Relaxed structures: amorphous SiO2/HfO2 with an oxide layer of 50% Ho and 50% Zr

Each slab has the added oxide between SiO2 below and HfO2 above. Learned potentials melted, quenched and relaxed it. DFT then relaxed only its middle, for up to 12 steps.

A slab (Hf24Ho4O110Si24Zr4), relaxed in r2SCAN:
166
Lattice="10.5 0 0 0 10.5 0 0 0 29" pbc="T T F"
O 3.967 4.629 5.089
O 3.258 1.998 5.325
O 1.226 3.705 5.381
O 4.621 7.228 5.422
Si 2.859 3.557 5.684
O 6.643 5.344 5.752
Si 5.016 5.669 5.837
O 9.304 4.615 6.133
O 6.356 9.007 6.087
O 3.869 9.921 6.141
O 9.648 1.973 6.153
O 8.404 7.239 6.19
O 8.76 9.915 6.314
Si 10.417 3.417 6.363
Si 4.815 8.59 6.356
Si 8.084 5.656 6.517
Si 3.644 0.997 6.571
Si 7.81 8.662 6.719
Si 8.967 0.831 7.102
O 5.014 1.647 7.16
O 2.965 3.715 7.296
O 4.716 5.544 7.414
O 2.458 1.23 7.714
O 7.546 1.38 7.66
O 0.539 3.223 7.882
O 4.599 8.04 7.886
O 8.011 5.58 8.146
O 2.336 6.853 8.07
Si 2.073 2.758 8.248
Si 6.07 1.26 8.307
Si 3.93 6.607 8.312
O 9.85 0.458 8.396
O 7.625 8.585 8.352
O 5.637 10.237 8.676
O 10.43 6.488 8.87
O 0.984 8.976 8.961
Si 1.236 7.396 9.13
Si 8.996 5.963 9.4
Si 6.451 9.118 9.494
Si 0.159 10.205 9.576
O 5.792 1.979 9.69
O 2.446 3.039 9.75
O 4.098 6.106 9.83
O 9.347 4.636 10.243
O 8.413 7.079 10.436
O 0.927 0.832 10.459
O 5.301 8.471 10.482
O 1.836 7.216 10.649
O 7.488 9.569 10.669
O 9.962 9.341 10.761
O 7.09 3.605 10.934
Si 3.143 6.345 11.12
Si 8.64 8.526 11.148
Si 5.901 2.518 11.212
Si 2.849 3.379 11.252
Si 8.639 3.702 11.338
O 9.548 2.35 11.49
O 4.394 3.086 11.507
O 2.58 4.924 11.61
Si 0.444 1.579 11.848
Si 4.687 8.628 12.017
O 1.689 2.655 12.187
O 3.942 7.155 12.252
O 3.474 9.662 12.272
O 6.346 1.67 12.484
O 8.766 8.345 12.738
O 8.521 4.365 12.808
O 0.379 0.571 13.095
O 5.858 8.829 13.115
Ho 1.695 9.267 13.328
O 0.454 5.407 13.626
Si 9.557 4.708 14.028
Zr 7.576 9.249 14.027
O 3.497 5.138 14.146
O 6.001 4.431 14.201
Ho 7.13 2.545 14.318
O 3.478 2.776 14.275
O 10.178 3.174 14.301
O 8.302 0.551 14.419
Zr 1.681 3.933 14.362
Si 4.58 3.953 14.83
O 1.937 7.788 14.961
O 2.01 10.366 15.133
O 8.642 5.291 15.168
Zr 9.954 1.31 15.523
Hf 3.255 6.505 15.628
O 7.93 8.129 15.557
Zr 3.279 1.258 15.738
O 5.309 2.458 15.697
Ho 6.745 6.068 15.714
O 1.461 2.276 15.78
O 4.967 7.568 15.802
O 8.485 2.514 16.053
O 1.91 4.817 16.176
O 4.553 4.759 16.326
O 9.948 10.013 16.647
Ho 1.429 8.915 16.906
O 3.737 10.213 17.143
O 6.933 4.584 17.46
O 3.11 7.379 17.549
O 6.714 9.779 17.501
O 10.3 1.987 17.627
O 3.313 2.314 17.569
O 6.821 7.229 17.648
O 10.266 7.492 17.569
Hf 8.528 8.597 17.59
Hf 1.366 3.422 17.688
O 10.189 4.549 17.714
Hf 5.078 8.598 17.713
Hf 5.226 3.328 17.794
O 6.793 2.076 17.918
Hf 8.548 3.336 17.989
O 1.555 10.183 18.774
O 1.837 4.844 19.004
Hf 3.337 0.783 19.1
O 4.915 4.912 19.06
Hf 10.286 6.131 19.08
O 8.673 10.065 19.084
Hf 6.796 0.567 19.155
Hf 10.36 0.716 19.187
Hf 6.804 5.934 19.174
Hf 3.224 6.221 19.223
O 4.973 10.07 19.346
O 8.489 4.86 19.456
O 5.022 7.442 19.516
O 8.543 7.395 19.514
O 1.535 2.144 19.56
O 4.924 2.15 19.577
O 8.637 2.084 19.632
O 1.491 7.301 19.679
O 3.284 0.981 21.249
O 6.781 0.983 21.247
O 10.28 0.981 21.244
O 3.284 6.231 21.247
O 6.777 6.232 21.249
O 10.282 6.23 21.245
O 3.285 3.508 21.44
O 6.779 3.509 21.442
O 10.284 3.506 21.44
O 3.285 8.758 21.441
O 6.78 8.759 21.439
O 10.282 8.758 21.44
Hf 1.534 2.392 21.727
Hf 5.032 2.391 21.732
Hf 8.531 2.392 21.729
Hf 1.532 7.643 21.726
Hf 5.032 7.641 21.73
Hf 8.531 7.643 21.729
Hf 3.284 4.978 22.831
Hf 6.781 4.977 22.833
Hf 10.284 4.978 22.828
Hf 3.285 10.227 22.832
Hf 6.783 10.228 22.831
Hf 10.283 10.23 22.829
O 1.528 1.023 23.201
O 5.036 1.022 23.207
O 8.534 1.022 23.204
O 1.53 6.272 23.198
O 5.032 6.271 23.205
O 8.534 6.269 23.199
O 1.535 3.83 23.255
O 5.03 3.827 23.262
O 8.532 3.828 23.255
O 1.535 9.082 23.253
O 5.033 9.079 23.258
O 8.531 9.08 23.255

A slab (Hf24Ho4O110Si24Zr4), relaxed in r2SCAN:
166
Lattice="10.5 0 0 0 10.5 0 0 0 30" pbc="T T F"
O 2.502 4.258 5.406
O 5.231 5.897 5.628
O 10.445 3.09 5.824
Si 3.899 4.96 6.056
O 7.493 2.953 6.25
O 7.966 6.501 6.285
Si 1.437 3.488 6.419
O 4.702 3.563 6.383
Si 9.06 3.06 6.765
Si 6.396 6.218 6.772
O 0.376 6.528 6.798
O 3.147 6.063 7.028
O 2.119 2.193 7.083
Si 6.14 3.351 7.132
Si 9.309 6.097 7.168
O 9.16 4.525 7.409
O 5.918 7.503 7.628
O 6.425 4.864 7.709
Si 1.668 5.991 7.718
O 9.197 1.808 7.798
O 1.319 4.409 7.779
O 5.834 2.175 8.202
O 3.481 0.656 8.448
O 5.696 10.062 8.366
Si 2.323 1.757 8.636
O 9.209 6.753 8.616
Si 6.169 8.598 8.787
Si 5.029 0.92 8.866
O 7.749 8.847 8.979
O 0.892 1.212 9.157
O 1.892 6.64 9.198
Si 9.854 1.72 9.281
O 0.791 9.068 9.573
O 2.864 2.789 9.781
Si 8.439 7.568 9.761
O 9.659 3.094 10.083
Si 1.889 7.974 10.065
O 9.311 0.442 10.157
O 3.35 8.604 10.15
O 5.754 8.201 10.281
O 4.962 1.403 10.446
O 7.645 6.4 10.637
Si 10.182 9.662 10.625
O 9.251 8.353 10.914
Si 3.782 2.375 11.085
O 9.979 5.497 11.315
Si 4.497 8.29 11.29
Si 9.937 3.85 11.49
O 1.595 7.493 11.584
O 4.209 3.687 11.92
Si 8.429 5.674 11.853
O 0.443 9.838 12.058
O 2.952 1.48 12.192
O 4.445 6.945 12.158
O 0.617 3.273 12.337
O 8.411 4.026 12.27
O 4.481 9.564 12.286
Si 1.06 8.468 12.727
Ho 4.392 5.235 13.284
O 7.996 6.284 13.29
O 10.459 7.614 13.517
Zr 3.484 0.163 13.575
O 7.952 9.636 13.691
O 2.18 8.954 13.783
O 6.639 1.711 14.002
Ho 1.661 2.914 14.114
Zr 8.782 7.913 14.389
Si 7.131 0.228 14.515
O 1.667 0.766 14.539
O 4.005 2.134 14.616
O 5.961 4.137 14.591
O 2.569 5.236 14.64
O 5.622 10.017 14.73
Si 5.555 2.59 14.912
Ho 8.326 4.382 14.868
O 10.142 3.068 15.013
Hf 1.302 9.575 15.728
O 8.755 6.375 15.789
O 7.972 0.551 15.87
O 9.914 8.755 15.89
O 3.446 9.878 15.93
Si 2.193 5.976 16.047
O 1.736 7.533 16.134
O 5.149 7.694 16.091
Si 4.973 9.29 16.059
O 5.654 2.174 16.49
O 1.857 2.998 16.642
Zr 10.422 2.273 16.86
O 8.404 3.464 16.899
O 0.874 5.385 16.901
O 1.039 0.536 17.039
Ho 3.365 1.472 17.041
O 3.342 5.573 17.161
Hf 10.123 7.015 17.244
O 5.648 10.083 17.282
Hf 7.231 1.302 17.547
Hf 5.116 6.571 17.823
O 5.99 4.772 18.025
O 9.11 1.637 18.423
Hf 2.06 4.322 18.458
O 9.118 5.929 18.596
O 0.07 8.427 18.552
O 3.537 2.994 18.735
O 6.582 7.707 18.678
O 0.214 3.437 18.773
O 3.923 7.982 18.8
Hf 8.6 4.031 18.862
O 3.755 0.421 18.95
O 7.163 0 19.104
O 6.826 2.746 19.146
Zr 5.297 9.619 19.358
Si 5.822 4.319 19.642
O 2.041 5.753 19.774
O 4.813 5.691 19.893
O 1.238 0.395 20.029
O 7.24 5.049 20.212
Hf 0.115 9.242 20.297
Hf 3.707 1.824 20.425
Hf 0.132 1.937 20.432
Hf 7.26 7.098 20.445
Hf 3.315 7.034 20.471
Hf 7.46 1.308 20.624
O 9.239 0.372 20.823
O 5.438 0.624 20.826
O 8.845 3.012 20.846
O 5.168 3.323 20.849
O 1.921 2.893 20.919
O 8.828 8.207 20.908
O 5.492 8.229 20.967
O 1.862 8.385 20.978
O 0.129 1.84 22.598
O 3.626 1.84 22.599
O 7.128 1.842 22.598
O 0.13 7.09 22.6
O 3.627 7.09 22.601
O 7.131 7.091 22.6
O 0.134 4.367 22.795
O 3.633 4.366 22.794
O 7.134 4.369 22.792
O 0.132 9.616 22.794
O 3.632 9.616 22.795
O 7.133 9.617 22.792
Hf 1.882 3.252 23.084
Hf 5.383 3.253 23.082
Hf 8.883 3.254 23.082
Hf 1.882 8.502 23.086
Hf 5.382 8.504 23.084
Hf 8.882 8.503 23.085
Hf 0.133 0.589 24.182
Hf 3.633 0.589 24.183
Hf 7.133 0.589 24.181
Hf 0.135 5.838 24.185
Hf 3.635 5.837 24.185
Hf 7.134 5.838 24.184
O 1.879 1.882 24.557
O 5.38 1.883 24.553
O 8.88 1.883 24.554
O 1.885 4.69 24.61
O 5.385 4.691 24.608
O 8.884 4.691 24.608
O 1.88 7.131 24.56
O 5.38 7.133 24.556
O 8.882 7.133 24.558
O 1.883 9.94 24.609
O 5.384 9.941 24.607
O 8.883 9.941 24.608

A slab (Hf24Ho4O110Si24Zr4), relaxed in r2SCAN:
166
Lattice="10.5 0 0 0 10.5 0 0 0 29" pbc="T T F"
O 4.016 4.548 5.284
O 1.372 5.433 5.403
O 9.2 5.596 5.356
O 5.059 8.904 5.365
O 6.581 5.103 5.49
O 3.246 7.139 5.463
O 7.426 7.683 5.529
O 5.934 2.507 5.648
O 7.062 10.428 5.602
O 2.529 9.743 5.742
O 8.515 2.015 5.751
O 0.161 3.307 5.924
Si 2.9 5.617 5.871
Si 7.759 6.128 5.938
Si 5.436 4.038 5.955
Si 3.629 8.592 6.035
Si 6.535 8.962 6.031
O 0.315 0.647 6.054
Si 0.003 4.905 6.077
Si 7.073 1.446 6.181
Si 9.963 1.967 6.454
Si 1.467 10.311 6.827
O 2.956 5.472 7.497
O 7.894 6.068 7.549
O 0.84 8.974 7.545
O 5.168 4.098 7.571
O 10.377 5.223 7.676
O 3.792 8.636 7.671
O 6.391 8.9 7.67
O 7.075 1.338 7.8
O 2.117 0.875 7.9
O 5.305 6.587 8.03
O 9.82 1.981 8.074
Si 4.356 5.309 8.295
O 4.625 1.343 8.379
Si 5.158 8.145 8.412
Si 9.157 5.873 8.529
Si 6.111 1.693 9.041
O 9.611 7.356 9.046
Si 0.209 8.588 9.027
Si 3.193 0.929 9.096
Si 8.766 2.835 9.2
O 7.104 2.988 9.364
O 9.015 4.487 9.492
O 4.122 4.931 9.831
O 3.283 9.997 9.847
O 10.194 9.963 9.751
O 5.689 8.556 9.883
O 1.378 8.095 9.999
O 2.623 1.975 10.191
O 6.115 0.684 10.309
O 9.009 1.738 10.39
Si 2.733 8.685 10.633
Si 9.228 0.192 10.825
O 3.698 7.447 10.801
Si 6.368 9.675 10.811
O 8.001 9.625 10.919
O 5.445 3.169 11.283
Si 4.344 4.357 11.325
Si 2.337 2.338 11.75
O 2.931 3.828 11.943
O 0.764 2.429 12.127
O 2.535 9.203 12.176
O 5.932 9.291 12.309
O 9.613 0.433 12.414
O 5.04 5.294 12.461
O 3.065 1.251 12.71
Zr 6.719 3.651 12.775
O 8.74 3.017 12.916
Ho 4.256 7.5 12.865
Si 10 1.925 13.015
O 9.226 7.914 13.214
Si 2.761 10.299 13.382
O 6.31 7.125 13.615
Zr 7.479 8.654 13.635
O 5.965 2.251 13.841
O 2.334 6.881 13.799
Zr 0.402 7.282 14.142
O 4.002 9.684 14.231
O 1.416 10.291 14.209
O 7.314 4.764 14.433
O 10.272 1.971 14.624
O 6.774 10.411 14.802
O 0.262 5.448 14.904
Ho 9.229 3.917 15.104
Si 6.347 1.464 15.198
Hf 5.969 5.976 15.427
O 4.444 7.353 15.495
Ho 2.677 5.746 15.686
O 7.089 8.092 15.71
O 4.503 4.598 15.812
O 0.36 8.285 15.782
Hf 5.269 9.214 15.78
O 7.569 2.292 15.9
Ho 0.491 0.066 16.042
O 5.105 1.219 16.226
O 2.155 1.601 17.287
O 6.528 6.149 17.302
O 9.45 3.994 17.433
Zr 4.029 2.856 17.515
O 2.283 4.136 17.468
O 2.173 6.755 17.464
O 1.85 9.571 17.482
O 9.638 1.459 17.568
O 9.354 6.773 17.603
O 9.322 9.338 17.58
O 5.858 9.179 17.665
O 5.953 3.521 17.836
Hf 7.803 2.703 17.909
Hf 0.592 7.922 17.904
Hf 7.676 7.897 17.877
Hf 0.68 2.739 18.091
O 4.232 1.23 18.811
O 7.463 1.123 19.016
Hf 2.417 0.097 19.075
Hf 5.882 5.264 19.101
Hf 2.492 5.499 19.118
Hf 9.389 0.057 19.163
Hf 9.38 5.425 19.158
O 4.275 6.374 19.166
Hf 5.719 10.405 19.227
O 3.983 3.87 19.442
O 0.63 6.493 19.431
O 7.595 6.508 19.449
O 0.721 1.26 19.477
O 7.804 3.933 19.565
O 0.579 3.991 19.613
O 0.536 9.199 19.61
O 7.637 9.184 19.584
O 4.022 9.357 19.673
O 2.36 5.107 21.253
O 5.862 5.108 21.253
O 9.36 5.107 21.252
O 2.359 10.359 21.265
O 5.862 10.358 21.263
O 9.358 10.358 21.268
O 2.36 2.578 21.452
O 5.857 2.579 21.453
O 9.358 2.579 21.454
O 2.36 7.833 21.457
O 5.859 7.831 21.456
O 9.36 7.832 21.458
Hf 0.61 3.693 21.734
Hf 4.109 3.692 21.736
Hf 7.608 3.694 21.735
Hf 0.61 8.946 21.75
Hf 4.11 8.944 21.747
Hf 7.609 8.945 21.748
Hf 2.359 1.109 22.847
Hf 5.859 1.107 22.846
Hf 9.358 1.111 22.848
Hf 2.359 6.354 22.839
Hf 5.859 6.354 22.839
Hf 9.359 6.353 22.839
O 0.609 5.058 23.209
O 4.11 5.058 23.21
O 7.612 5.059 23.209
O 0.61 10.313 23.224
O 4.113 10.31 23.221
O 7.607 10.312 23.224
O 0.609 2.255 23.264
O 4.107 2.252 23.267
O 7.607 2.255 23.265
O 0.609 7.499 23.268
O 4.108 7.498 23.269
O 7.607 7.499 23.268

A slab (Hf24Ho4O110Si24Zr4), relaxed in r2SCAN:
166
Lattice="10.5 0 0 0 10.5 0 0 0 29" pbc="T T F"
O 6.726 3.791 5.03
O 4.233 2.712 5.1
O 1.91 1.123 5.49
O 9.252 4.657 5.526
Si 5.255 3.833 5.715
O 4.84 5.424 5.694
O 0.233 6.815 5.843
O 0.331 9.541 5.865
Si 3.357 1.663 6.016
Si 7.985 3.82 6.058
O 4.16 0.255 6.244
O 8.543 8.26 6.319
O 8.288 2.269 6.377
Si 10.364 5.351 6.482
Si 10.164 8.204 6.478
Si 1.011 0.326 6.591
O 1.026 4.237 6.625
O 6.202 9.382 6.718
O 4.175 7.852 6.85
Si 4.406 6.244 7.06
Si 4.647 9.438 7.097
O 10.489 1.35 7.296
O 2.946 2.609 7.297
O 5.408 3.419 7.312
O 7.623 4.59 7.448
Si 7.622 9.087 7.372
O 3.037 5.492 7.45
Si 8.918 1.454 7.615
Si 2.288 4.052 7.626
O 8.337 10.475 7.708
O 1.908 10.267 7.815
O 9.9 5.67 8.014
O 10.433 8.205 8.092
Si 6.268 4.406 8.301
O 5.475 5.844 8.268
O 4.267 9.809 8.638
O 7.386 8.302 8.757
O 8.599 2.178 9.012
Si 10.288 6.881 9.02
O 1.955 4.061 9.222
Si 2.731 10.066 9.194
O 6.59 3.73 9.709
O 1.073 6.457 9.935
O 2.038 8.851 9.982
O 2.597 0.872 10.164
Si 8.06 3.191 10.155
O 9.162 7.077 10.171
Si 8.121 8.396 10.224
Si 2.014 5.148 10.418
O 9.232 9.547 10.486
O 8.975 4.412 10.633
O 3.498 5.537 10.905
O 0.27 1.761 11.163
Zr 0.473 8.835 11.257
O 7.117 8.22 11.442
O 7.98 2.221 11.504
Si 1.767 1.136 11.553
O 1.22 4.661 11.728
Si 9.502 1.935 12.153
O 5.532 4.251 12.171
Si 4.454 5.441 12.244
Zr 9.978 5.371 12.151
O 1.367 10.198 12.258
O 5.147 6.883 12.428
O 2.585 1.921 12.649
O 10.348 7.454 12.55
Si 6.292 7.954 12.844
O 9.335 0.631 13.074
O 9.698 3.279 13.057
O 5.693 9.284 13.493
Zr 6.391 3.032 13.554
O 3.528 5.221 13.591
O 7.307 7.261 13.95
O 10.054 5.48 14.133
O 4.547 2.89 14.388
O 7.199 1.314 14.493
Si 8.728 0.72 14.6
O 7.095 4.348 14.627
Ho 2.95 1.305 14.671
Ho 9.43 7.623 14.678
Si 3.612 4.181 14.83
Zr 10.472 3.629 15.002
O 2.126 3.481 15.122
O 8.534 9.704 15.125
O 9.715 1.728 15.416
O 1.637 10.336 15.421
Ho 6.159 9.745 15.514
Ho 6.516 6.11 15.8
O 4.524 0.623 16.079
O 4.404 4.796 16.094
O 5.239 7.856 16.184
O 0.477 8.052 16.229
O 9.588 4.454 16.436
O 8.405 7.083 16.61
Si 1.45 9.307 16.589
O 2.789 8.992 17.489
O 3.227 2.682 17.863
O 0.546 9.87 17.895
O 5.749 2.711 17.986
O 5.83 6.015 17.96
O 3.201 6.162 18.019
Hf 9.627 7.902 17.995
O 5.643 9.704 18.03
O 8.495 9.742 18.007
Hf 4.543 1.07 18.056
O 0.51 2.542 18.058
O 8.477 2.528 18.113
Hf 4.455 7.793 18.053
Hf 4.335 4.39 18.207
O 0.171 6.102 18.274
Hf 9.775 4.187 18.354
Hf 9.608 0.913 18.474
O 2.981 0.71 19.396
O 8.163 7.7 19.431
Hf 1.896 2.571 19.503
Hf 7.029 2.639 19.541
O 8.156 4.567 19.504
Hf 1.793 6.16 19.53
Hf 7.046 9.625 19.503
Hf 6.926 6.138 19.634
Hf 1.845 9.518 19.585
O 2.92 4.368 19.709
O 2.987 7.911 19.801
O 8.186 0.849 19.919
O 5.686 0.94 19.927
O 5.651 7.87 19.922
O 0.389 8.017 19.905
O 0.447 0.852 20.031
O 0.474 4.275 20.038
O 5.621 4.374 19.995
O 1.567 2.633 21.655
O 6.817 2.636 21.655
O 1.565 6.123 21.657
O 6.816 6.126 21.657
O 1.563 9.624 21.653
O 6.813 9.629 21.651
O 9.538 2.627 21.849
O 4.285 9.622 21.849
O 9.537 9.627 21.843
O 4.29 2.626 21.855
O 4.287 6.124 21.856
O 9.538 6.126 21.853
Hf 0.151 0.877 22.135
Hf 5.399 0.874 22.137
Hf 0.154 4.377 22.139
Hf 5.404 4.376 22.143
Hf 0.15 7.876 22.136
Hf 5.399 7.873 22.139
Hf 2.815 2.623 23.242
Hf 8.066 2.625 23.239
Hf 2.814 6.121 23.244
Hf 8.065 6.126 23.242
Hf 2.813 9.62 23.24
Hf 8.065 9.626 23.235
O 1.517 0.877 23.609
O 6.768 0.879 23.608
O 1.52 4.376 23.617
O 6.771 4.379 23.618
O 1.517 7.873 23.612
O 6.769 7.88 23.61
O 3.958 0.868 23.662
O 9.21 0.874 23.66
O 3.963 4.372 23.669
O 9.213 4.374 23.663
O 3.958 7.873 23.667
O 9.21 7.879 23.661

A slab (Hf24Ho4O110Si24Zr4), relaxed in r2SCAN:
166
Lattice="10.5 0 0 0 10.5 0 0 0 30" pbc="T T F"
O 2.177 1.953 5.34
O 4.917 3.121 5.602
O 10.025 1.533 5.758
O 7.594 2.522 5.854
O 1.139 9.95 5.86
O 7.888 10.375 5.987
Si 1.027 1.058 6.118
Si 3.613 2.255 6.113
O 4.228 0.771 6.287
Si 8.544 1.323 6.403
Si 6.32 3.353 6.439
O 6.665 4.953 6.446
O 7.317 7.693 6.384
O 0.892 7.412 6.598
O 9.104 5.886 6.72
O 3.289 8.769 6.738
O 0.946 4.78 6.941
Si 1.653 8.799 6.907
Si 7.544 6.204 7.027
Si 7.343 9.203 6.987
Si 0.102 6.146 7.248
Si 4.272 9.977 7.256
O 3.107 3.1 7.413
O 5.803 9.532 7.379
O 1.308 1.248 7.724
O 6.145 2.661 7.917
Si 2.081 4.221 7.948
O 8.712 1.345 8.047
O 3.034 5.487 8.304
O 8.376 9.32 8.267
O 1.35 9.315 8.449
O 3.615 0.023 8.641
O 7.179 6.339 8.605
Si 2.012 0.276 8.835
O 10.498 6.438 8.828
Si 8.544 0.18 9.171
O 1.239 3.683 9.276
O 5.051 4.556 9.309
O 4.872 7.156 9.297
Si 5.742 3.127 9.438
Si 4.026 5.78 9.496
Si 6.377 6.961 9.841
O 7.272 0.383 10.137
O 4.646 2.109 10.104
O 9.834 10.374 10.135
O 2.122 0.996 10.298
O 7.118 3.412 10.268
Si 10.169 6.31 10.398
O 8.803 5.471 10.508
O 6.885 8.34 10.457
Si 1.102 3.833 10.907
Si 3.305 1.921 10.996
O 3.424 5.88 10.958
O 10.082 7.803 11.016
O 6.407 5.904 11.129
Si 7.584 4.662 11.21
O 0.766 5.399 11.184
Si 7.059 9.711 11.246
O 2.569 3.328 11.398
Si 10.017 9.37 11.44
O 0.046 2.957 11.843
O 8.49 9.553 12.152
O 5.239 3.76 12.286
O 0.654 9.798 12.45
O 6.116 10.184 12.41
O 3.626 1.324 12.49
Zr 4.575 5.652 12.573
O 7.982 4.29 12.683
O 4.315 7.667 13.103
Si 10.126 2.659 13.419
Ho 2.129 0.16 13.726
O 8.873 1.608 13.655
Hf 4.668 2.673 13.759
Zr 7.49 0.116 13.923
O 6.022 5.846 14.031
O 0.879 1.873 14.213
O 3.567 4.612 14.18
O 10.088 3.927 14.434
O 5.952 1.204 14.53
Si 4.684 8.365 14.48
Ho 7.954 4.876 14.709
O 6.212 8.886 14.785
O 3.569 9.49 14.896
O 3.465 2.046 15.332
O 5.805 3.522 15.441
O 9.202 6.398 15.55
Ho 1.732 3.584 15.573
Hf 4.911 5.383 15.681
O 8.458 10.108 15.687
O 4.288 7.397 15.808
O 1.262 10.139 15.763
Zr 10.226 0.675 16.251
O 0.931 7.578 16.387
Hf 5.324 1.695 16.479
O 6.693 5.887 16.495
Si 10.288 6.481 16.701
Zr 2.588 8.573 16.659
Ho 6.913 8.908 16.794
O 3.563 4.596 16.987
O 7.262 1.813 17.147
O 0.567 2.415 17.095
O 0.587 5.082 17.073
O 5.32 10.302 17.427
O 10.132 10.37 18.04
O 4.245 2.177 18.133
O 8.753 4.2 18.147
O 9.366 6.911 18.081
O 2.934 7.166 18.15
Hf 7.425 5.679 18.281
O 2.635 9.75 18.397
O 6.488 7.574 18.495
Hf 0.29 3.782 18.671
Hf 3.998 4.131 18.847
O 6.176 4.167 18.783
Hf 7.64 2.58 18.874
Hf 4.308 0.432 19.264
O 2.162 3.772 19.34
O 9.61 2.205 19.538
Hf 0.956 10.407 19.466
O 6.119 1.447 19.724
O 2.473 1.204 19.868
Hf 2.999 7.598 19.97
Hf 9.719 7.332 20.07
O 0.961 8.425 20.084
O 4.594 8.855 20.137
O 0.259 5.506 20.18
O 4.132 5.844 20.224
O 7.748 6.131 20.315
O 8.244 8.725 20.326
Hf 6.48 7.95 20.415
O 4.3 3.303 21.031
O 7.734 3.361 21.032
O 0.492 0.551 21.36
O 4.356 0.773 21.436
O 0.76 3.141 21.412
O 7.793 0.913 21.553
Hf 2.551 2.309 21.606
Hf 6.054 2.204 21.653
Hf 9.46 2.249 21.671
O 2.497 6.695 22.018
O 5.999 6.694 22.013
O 9.511 6.691 22.017
Hf 0.769 5.158 22.217
Hf 4.269 5.161 22.215
Hf 7.774 5.159 22.215
O 2.518 4.172 22.714
O 6.019 4.175 22.712
O 9.518 4.168 22.722
O 2.502 9.266 22.695
O 6.008 9.267 22.683
O 9.502 9.262 22.698
Hf 0.748 10.364 23.242
Hf 4.249 10.367 23.232
Hf 7.75 10.366 23.244
O 2.508 1.202 23.397
O 6.006 1.202 23.399
O 9.509 1.198 23.415
Hf 2.505 7.598 23.824
Hf 6.006 7.603 23.818
Hf 9.508 7.594 23.825
O 0.759 6.343 23.962
O 4.258 6.347 23.956
O 7.759 6.349 23.953
O 0.754 8.784 24.544
O 4.261 8.789 24.535
O 7.748 8.787 24.544
